Relaxed surfaces of Ga4N3O (P-43m)

Miller indices refer to the conventional cell with roughly a = 4.6 Å. A slab's termination, or an adsorbate's site, needn't be the most stable one. Unless it was free, the lattice is the bulk crystal's, which may come from another functional.

A (221) slab (28 Ga, 21 N and 7 O atoms), relaxed in r2SCAN with the first 21 atoms held:
56
Lattice="6.4498 0 0 3.2249 9.6747 0 0 0 24.2322" pbc="T T F"
Ga 3.225 8.077 10.092
N 4.837 9.137 10.421
N 8.062 9.137 10.421
Ga 4.794 5.346 10.791
Ga 8.106 5.346 10.791
N 3.225 6.45 11.181
O 6.45 6.45 11.181
Ga 3.225 2.731 11.531
Ga 6.45 2.702 11.612
N 1.612 3.762 11.941
N 4.837 3.762 11.941
Ga 4.794 9.646 12.311
Ga 8.106 9.646 12.311
O 3.225 1.075 12.702
N 6.45 1.075 12.702
Ga 3.225 7.031 13.051
Ga 6.45 7.002 13.133
N 4.837 8.062 13.462
N 8.062 8.062 13.462
Ga 1.569 4.271 13.831
Ga 4.881 4.271 13.831
Ga 6.45 9.165 7.343
Ga 3.225 9.273 7.322
N 1.626 0.458 7.446
N 4.823 0.458 7.446
Ga 4.862 6.344 7.439
Ga 8.038 6.344 7.439
Ga 6.45 3.86 7.907
N 6.45 7.462 8.195
O 3.225 7.61 8.282
Ga 3.225 3.927 8.785
N 4.843 4.853 8.954
N 8.056 4.853 8.954
Ga 1.628 1.088 9.244
Ga 4.822 1.088 9.244
N 3.225 2.158 9.668
O 6.45 1.973 9.826
Ga 6.45 8.086 9.986
O 3.225 5.28 13.945
N 6.45 5.36 14.153
Ga 6.45 1.588 14.62
Ga 3.225 1.591 14.771
N 1.605 2.663 14.952
N 4.844 2.663 14.952
Ga 4.878 8.605 15.454
Ga 8.021 8.605 15.454
O 3.225 9.62 15.513
N 6.45 9.645 15.602
Ga 6.45 6.1 16.176
N 4.826 6.983 16.377
N 8.074 6.983 16.377
Ga 3.225 6.135 16.647
Ga 1.636 3.437 16.769
Ga 4.813 3.437 16.769
O 6.45 4.353 16.992
N 3.225 4.306 17.181

A (221) slab (28 Ga, 21 N and 7 O atoms), relaxed in r2SCAN with the first 20 atoms held:
56
Lattice="6.4498 0 0 3.2249 9.6747 0 0 0 24.2117" pbc="T T F"
N 3.225 2.15 10.401
O 6.45 2.15 10.401
Ga 3.225 8.077 10.832
Ga 6.45 8.106 10.75
N 4.837 9.137 11.161
N 8.062 9.137 11.161
Ga 4.794 5.346 11.531
Ga 8.106 5.346 11.531
N 3.225 6.45 11.921
O 6.45 6.45 11.921
Ga 3.225 2.731 12.27
Ga 6.45 2.702 12.352
N 1.612 3.762 12.681
N 4.837 3.762 12.681
Ga 4.794 9.646 13.051
Ga 8.106 9.646 13.051
O 3.225 1.075 13.441
N 6.45 1.075 13.441
Ga 3.225 7.031 13.791
Ga 6.45 7.002 13.872
Ga 1.562 2.207 7.307
Ga 4.888 2.207 7.307
Ga 3.225 8.914 7.296
N 6.45 3.19 7.422
O 3.225 3.089 7.541
Ga 4.771 6.535 8.059
Ga 8.129 6.535 8.059
Ga 6.45 9.174 8.058
N 1.62 0.525 8.155
N 4.83 0.525 8.155
N 6.45 7.529 8.953
Ga 6.45 4.079 9.098
O 3.225 7.622 9.064
Ga 3.225 3.871 9.318
N 1.62 4.852 9.688
N 4.829 4.852 9.688
Ga 1.626 1.059 10.033
Ga 4.824 1.059 10.033
N 4.839 8.037 14.146
N 8.061 8.037 14.146
Ga 1.57 4.184 14.624
Ga 4.879 4.184 14.624
O 3.225 5.34 14.888
N 6.45 5.334 14.885
Ga 6.45 1.689 15.432
Ga 3.225 1.724 15.724
N 1.608 2.661 15.667
N 4.842 2.661 15.667
Ga 4.89 8.672 16.143
Ga 8.01 8.672 16.143
O 3.225 9.6 16.219
N 6.45 9.653 16.354
Ga 6.45 6.154 16.658
Ga 3.225 6.253 16.739
N 4.849 6.96 17.076
N 8.051 6.96 17.076

A (111) slab (16 Ga, 12 N and 4 O atoms), relaxed in r2SCAN with the first 16 atoms held:
32
Lattice="6.4498 0 0 3.2249 5.5857 0 0 0 22.5153" pbc="T T F"
Ga 6.45 1.912 9.603
Ga 4.881 4.63 9.603
Ga 8.019 4.63 9.603
Ga 3.225 1.862 9.674
O 0 0 10.279
N 3.225 0 10.279
N 1.612 2.793 10.279
N 4.837 2.793 10.279
Ga 3.225 0.05 12.236
Ga 1.656 2.768 12.236
Ga 4.794 2.768 12.236
Ga 0 0 12.307
N 1.612 0.931 12.912
N 4.837 0.931 12.912
N 3.225 3.724 12.912
O 6.45 3.724 12.912
Ga 1.627 0.939 6.754
Ga 4.823 0.939 6.754
Ga 3.225 3.707 6.754
Ga 6.45 3.724 7.301
N 6.45 1.849 7.664
N 4.826 4.661 7.664
N 8.073 4.661 7.664
O 3.225 1.862 7.817
Ga 1.571 0.907 15.035
Ga 4.879 0.907 15.035
Ga 3.225 3.772 15.035
O 3.225 1.862 15.286
Ga 6.45 3.724 15.33
N 6.45 1.869 15.4
N 4.843 4.651 15.4
N 8.056 4.651 15.4

A (331) slab (40 Ga, 30 N and 10 O atoms), relaxed in r2SCAN with the first 32 atoms held:
80
Lattice="6.4498 0 0 3.2249 14.057 0 0 0 23.6534" pbc="T T F"
Ga 1.656 6.259 10.137
Ga 4.794 6.259 10.137
Ga 6.45 13.357 10.109
Ga 3.225 13.337 10.193
N 1.612 0.37 10.406
N 4.837 0.37 10.406
N 3.225 7.398 10.406
O 6.45 7.398 10.406
Ga 3.225 3.739 11.155
Ga 6.45 3.719 11.24
Ga 4.794 10.698 11.183
Ga 8.106 10.698 11.183
N 1.612 4.809 11.452
N 4.837 4.809 11.452
N 3.225 11.837 11.452
O 6.45 11.837 11.452
Ga 1.569 1.08 12.23
Ga 4.881 1.08 12.23
Ga 3.225 8.178 12.201
Ga 6.45 8.158 12.286
O 3.225 2.22 12.498
N 6.45 2.22 12.498
N 4.837 9.248 12.498
N 8.062 9.248 12.498
Ga 3.225 12.617 13.248
Ga 1.569 5.519 13.276
Ga 4.881 5.519 13.276
Ga 6.45 12.597 13.332
O 3.225 6.659 13.544
N 6.45 6.659 13.544
N 4.837 13.687 13.544
N 8.062 13.687 13.544
Ga 6.45 0.213 7.339
N 6.45 8.163 7.322
Ga 3.225 0.114 7.368
N 1.622 1.07 7.357
N 4.827 1.07 7.357
Ga 6.45 4.468 7.42
Ga 4.892 7.16 7.404
Ga 8.008 7.16 7.404
O 3.225 8.057 7.461
Ga 4.862 11.448 7.578
Ga 8.037 11.448 7.578
Ga 3.225 4.417 7.756
N 1.619 5.564 8.363
N 4.83 5.564 8.363
N 6.45 12.553 8.39
O 3.225 12.701 8.447
Ga 6.45 9.099 8.991
Ga 1.656 1.895 9.077
Ga 4.794 1.895 9.077
Ga 3.225 8.99 9.169
N 3.225 2.973 9.411
N 4.833 9.995 9.412
N 8.066 9.995 9.412
O 6.45 2.829 9.529
Ga 6.45 2.967 14.35
Ga 4.863 9.895 14.372
Ga 8.036 9.895 14.372
Ga 3.225 3.007 14.501
N 1.598 4.043 14.546
N 4.852 4.043 14.546
O 3.225 11.088 14.511
N 6.45 11.054 14.514
Ga 1.668 0.433 15.441
Ga 4.782 0.433 15.441
O 6.45 1.372 15.404
N 3.225 1.458 15.515
Ga 6.45 7.589 15.451
N 4.813 8.523 15.596
N 8.087 8.523 15.596
Ga 3.225 7.534 15.791
Ga 6.45 12.04 16.198
Ga 3.225 12.158 16.278
Ga 1.56 4.897 16.42
Ga 4.889 4.897 16.42
O 6.45 6.011 16.424
N 3.225 5.804 16.538
N 4.852 12.892 16.546
N 8.047 12.892 16.546

A (110) slab (16 Ga, 12 N and 4 O atoms), relaxed in r2SCAN with the first 16 atoms held:
32
Lattice="4.5607 0 0 0 6.4498 0 0 0 25.2705" pbc="T T F"
O 0 0 10.195
Ga 3.39 1.656 10.195
N 0 3.225 10.195
Ga 3.39 4.794 10.195
N 2.28 1.612 11.807
Ga 1.171 3.225 11.764
N 2.28 4.837 11.807
Ga 1.171 0 11.851
N 0 0 13.42
Ga 3.39 1.569 13.42
O 0 3.225 13.42
Ga 3.39 4.881 13.42
Ga 1.171 0 14.989
N 2.28 1.612 15.032
N 2.28 4.837 15.032
Ga 1.171 3.225 15.076
Ga 3.493 1.59 6.332
N 4.54 0.018 7.019
O 0.016 3.258 7.186
Ga 3.722 4.865 7.251
Ga 1.293 0.063 8.315
Ga 1.232 3.162 8.565
N 2.301 4.825 8.598
N 2.258 1.603 8.711
O 4.424 0 16.364
N 0.007 3.225 16.599
Ga 3.44 1.605 16.724
Ga 3.443 4.845 16.726
Ga 1.429 3.225 18.034
N 2.248 1.585 18.157
N 2.246 4.866 18.154
Ga 1.483 0 18.925

A (110) slab (32 Ga, 24 N and 8 O atoms), relaxed in r2SCAN:
64
Lattice="6.4498 0 0 0 9.1214 0 0 0 26.9263" pbc="T T F"
N 1.621 6.876 7.165
N 4.829 6.876 7.165
Ga 0 7.7 7.34
Ga 3.225 7.786 7.378
Ga 1.617 1.262 8.223
Ga 4.833 1.262 8.223
Ga 1.662 5.649 8.629
Ga 4.788 5.649 8.629
N 3.225 0.024 8.742
N 3.225 4.655 8.831
O 0 8.967 8.795
O 0 4.732 8.902
Ga 3.225 3.262 9.995
Ga 0 3.397 10.23
Ga 3.225 7.953 10.215
N 1.599 2.313 10.267
N 4.851 2.313 10.267
Ga 0 7.927 10.34
N 1.621 6.851 10.356
N 4.829 6.851 10.356
Ga 1.563 1.207 11.797
Ga 4.886 1.207 11.797
N 0 0.029 11.886
O 3.225 0.038 11.902
N 0 4.566 11.904
Ga 1.581 5.717 11.873
Ga 4.869 5.717 11.873
O 3.225 4.636 12.006
N 1.619 2.296 13.445
N 4.831 2.296 13.445
Ga 0 3.393 13.418
Ga 0 7.974 13.432
Ga 3.225 3.414 13.495
N 1.606 6.857 13.481
N 4.844 6.857 13.481
Ga 3.225 7.954 13.509
O 0 0.076 14.92
N 3.225 0.005 15.022
O 0 4.599 15.024
N 3.225 4.589 15.04
Ga 1.644 1.156 15.054
Ga 4.806 1.156 15.054
Ga 1.662 5.768 15.13
Ga 4.788 5.768 15.13
N 1.604 2.291 16.571
N 4.846 2.291 16.571
Ga 3.225 3.366 16.586
Ga 0 3.392 16.711
N 1.626 6.873 16.659
N 4.824 6.873 16.659
Ga 3.225 7.958 16.696
Ga 0 7.823 16.932
O 3.225 0.171 18.024
N 0 0.094 18.095
O 3.225 4.406 18.131
N 0 4.584 18.184
Ga 1.563 1.088 18.298
Ga 4.887 1.088 18.298
Ga 1.608 5.823 18.703
Ga 4.842 5.823 18.703
Ga 0 3.226 19.549
Ga 3.225 3.14 19.586
N 1.604 2.315 19.761
N 4.846 2.315 19.761
